Relaxed structures: P63/mmc Zr(10-10) on Fm-3m MgO(100)

6 cells of Zr(10-10) on 11 of MgO(100), with [1-210] along [01-2]; the film is strained by +0.7% and −4.2% in the plane and +1.8% along its normal. The learned potential PET-MAD placed the film on the substrate, for up to three pairs of terminations. DFT then relaxed up to 6 Å on each side of the interface, with the rest of the substrate held and the rest of the film rigid, and the same atoms of each slab alone.

The strained slab of P63/mmc Zr(10-10) alone (Zr60), relaxed in r2SCAN+rVV10:
60
Lattice="2.9591 8.8772 0 -8.8772 5.9181 0 0 0 25.6" pbc="T T F"
Zr -1.491 2.221 6.698
Zr -0.504 5.18 6.698
Zr -5.436 6.66 6.698
Zr 0.482 8.139 6.698
Zr -4.45 9.619 6.698
Zr -3.463 12.578 6.698
Zr -3.46 4.441 7.671
Zr -8.392 5.921 7.671
Zr -2.474 7.4 7.671
Zr -7.405 8.88 7.671
Zr -1.487 10.359 7.671
Zr -6.419 11.839 7.671
Zr -0.994 3.7 9.424
Zr -5.926 5.18 9.424
Zr -0.008 6.66 9.424
Zr -4.939 8.139 9.424
Zr 0.979 9.618 9.424
Zr -3.953 11.098 9.424
Zr -3.953 2.961 10.506
Zr -2.966 5.92 10.506
Zr -7.898 7.4 10.506
Zr -1.98 8.879 10.506
Zr -6.912 10.359 10.506
Zr -5.925 13.318 10.506
Zr -1.488 2.218 12.284
Zr -0.502 5.177 12.284
Zr -5.434 6.656 12.284
Zr 0.485 8.136 12.284
Zr -4.447 9.615 12.284
Zr -3.461 12.574 12.284
Zr -3.458 4.441 13.326
Zr -8.39 5.921 13.326
Zr -2.472 7.4 13.326
Zr -7.403 8.88 13.326
Zr -1.485 10.359 13.326
Zr -6.417 11.839 13.326
Zr -0.996 3.699 15.114
Zr -5.928 5.179 15.114
Zr -0.01 6.658 15.114
Zr -4.942 8.138 15.114
Zr 0.977 9.617 15.114
Zr -3.955 11.097 15.114
Zr -3.952 2.962 16.163
Zr -2.965 5.921 16.163
Zr -7.897 7.401 16.163
Zr -1.979 8.88 16.163
Zr -6.911 10.36 16.163
Zr -5.924 13.319 16.163
Zr -1.486 2.208 17.894
Zr -0.5 5.168 17.894
Zr -5.432 6.647 17.894
Zr 0.487 8.127 17.894
Zr -4.445 9.606 17.894
Zr -3.459 12.565 17.894
Zr -3.46 4.437 18.909
Zr -8.392 5.917 18.909
Zr -2.473 7.396 18.909
Zr -7.405 8.876 18.909
Zr -1.487 10.355 18.909
Zr -6.419 11.835 18.909
